Relaxed structures from a DFT study of Sb on Sn's site in Zn2SnO4 (P4122)

They can include metastable forms and reference structures, such as a clean host or a free molecule. Learned potentials proposed many of the starting structures, and made any amorphous part.

A periodic cell (O64SbSn15Zn32, net moment 1 μB), relaxed in DD-RSH-CAM:
112
Lattice="6.133 6.133 -8.6148 6.133 -6.133 -8.6148 -6.133 6.133 -8.6148" pbc="T T T"
Zn 4.728 6.135 -23.685
O 4.541 3.205 -21.635
O 4.554 6.046 -21.582
Zn 6.134 4.741 -21.534
O 7.727 3.208 -21.432
O 2.925 4.536 -19.483
Sn 7.588 3.073 -19.383
O 6.223 4.557 -19.427
O 6.227 1.584 -19.316
O 9.067 1.598 -19.274
O 2.928 7.734 -19.275
O 2.963 1.598 -19.202
Zn 4.581 4.62 -18.328
O 1.643 0.148 -17.252
O 7.706 0.091 -17.274
O 1.653 2.905 -17.316
O 7.719 2.931 -17.328
O 1.58 6.228 -17.275
O 1.595 9.081 -17.328
O 4.489 0.147 -17.199
O 10.69 0.09 -17.178
Zn 6.159 1.404 -17.225
Sn 9.198 1.449 -17.226
Sb 3.068 1.479 -17.223
O 4.55 6.229 -17.176
Sn 3.065 7.595 -17.226
O 4.48 2.907 -17.139
Zn 1.551 4.618 -16.124
Zn 1.559 10.705 -16.126
O 3.167 1.596 -15.246
O 9.33 1.598 -15.178
O 3.204 7.734 -15.177
Zn 4.748 -0.004 -15.051
O -0.096 1.583 -15.136
O 6.024 1.58 -15.138
Sn -1.457 3.073 -15.07
Sn 4.686 3.078 -15.067
Zn -1.398 6.14 -15.073
Zn 4.737 6.146 -15.072
O -0.088 7.716 -15.122
Sn -1.447 9.202 -15.075
O 3.215 -1.575 -14.968
O 9.338 -1.59 -14.968
O 3.207 4.535 -14.968
O -0.091 4.557 -15.025
O 6.04 4.557 -15.036
O -0.087 10.696 -15.027
Zn 1.507 1.552 -13.978
Zn 7.68 1.552 -13.994
Zn 1.549 7.686 -13.996
O 4.548 -2.921 -13.021
O 4.551 -0.079 -12.973
O -1.596 3.208 -13.021
O 4.531 3.195 -13.03
O -1.581 6.049 -12.965
O 4.558 6.043 -12.968
Sn 3.065 -1.446 -12.913
Zn 6.13 -1.391 -12.917
Sn 9.2 -1.444 -12.923
O 1.579 -0.084 -12.872
O 7.706 -0.09 -12.869
Zn -0.002 4.741 -12.919
Sn 3.063 4.689 -12.913
Zn 6.134 4.742 -12.92
O 1.577 6.047 -12.87
O 7.733 -2.938 -12.808
O 1.59 3.205 -12.816
O 7.715 3.212 -12.816
Zn -1.511 7.686 -11.857
Zn -1.551 1.553 -11.842
Zn 4.579 1.55 -11.83
O 2.93 -1.585 -10.866
O 2.926 4.543 -10.869
O -3.217 4.559 -10.868
Sn 7.577 -3.052 -10.773
O 6.223 -1.575 -10.801
Zn 1.396 0.007 -10.763
Zn 7.527 0.013 -10.765
Sn 1.445 3.07 -10.762
Sn 7.578 3.069 -10.764
O 0.086 4.563 -10.81
O 6.223 4.565 -10.805
Zn 1.402 6.135 -10.767
O 6.241 -4.552 -10.698
O 0.086 1.583 -10.715
O 2.927 1.598 -10.661
O 6.219 1.584 -10.711
Zn 4.576 -1.538 -9.68
Zn -1.56 4.571 -9.711
Zn 4.575 4.58 -9.686
O 1.578 0.095 -8.663
O 1.591 2.935 -8.714
Zn 6.105 -4.73 -8.612
O 4.553 0.096 -8.559
Zn 0.001 1.402 -8.613
Zn 6.13 1.402 -8.609
Sn 3.065 1.456 -8.611
O 4.545 -3.202 -8.509
O -1.596 2.947 -8.509
O 4.541 2.934 -8.508
Zn 1.555 -1.538 -7.541
Zn 1.556 4.581 -7.536
O 3.204 1.597 -6.562
O -0.089 1.584 -6.511
Sn -1.446 3.069 -6.458
O 3.201 -1.586 -6.356
O -0.092 4.566 -6.417
Zn 1.552 1.55 -5.393
Sn 3.065 -1.446 -4.308
O 1.581 -0.079 -4.249
Zn -1.549 1.552 -3.228
Zn 1.383 -0.005 -2.171
